Relaxed surfaces of MgPSe3 (P-31c)

Miller indices refer to the conventional cell with roughly a = 6.3 Å, c = 13.1 Å. A slab's termination, or an adsorbate's site, needn't be the most stable one. Unless it was free, the lattice is the bulk crystal's, which may come from another functional.

A (0001) slab (4 Mg, 4 P and 12 Se atoms), relaxed in r2SCAN+rVV10:
20
Lattice="6.3936 0 0 -3.1968 5.537 0 0 0 24.4962" pbc="T T F"
Se -1.058 1.87 7.151
Se 2.106 3.686 7.151
Se -1.049 5.518 7.151
P 0 3.691 7.758
Mg 0 0 8.857
Mg 3.197 1.846 8.869
P 0 3.691 9.978
Se 1.046 1.859 10.579
Se -2.11 3.701 10.579
Se 1.064 5.514 10.579
Se 2.133 0.023 13.917
Se 5.307 1.836 13.917
Se 2.15 3.678 13.917
P 3.197 1.846 14.519
Mg 0 0 15.64
Mg 0 3.691 15.627
P 3.197 1.846 16.738
Se 4.245 0.019 17.345
Se 1.09 1.851 17.345
Se 4.255 3.667 17.345
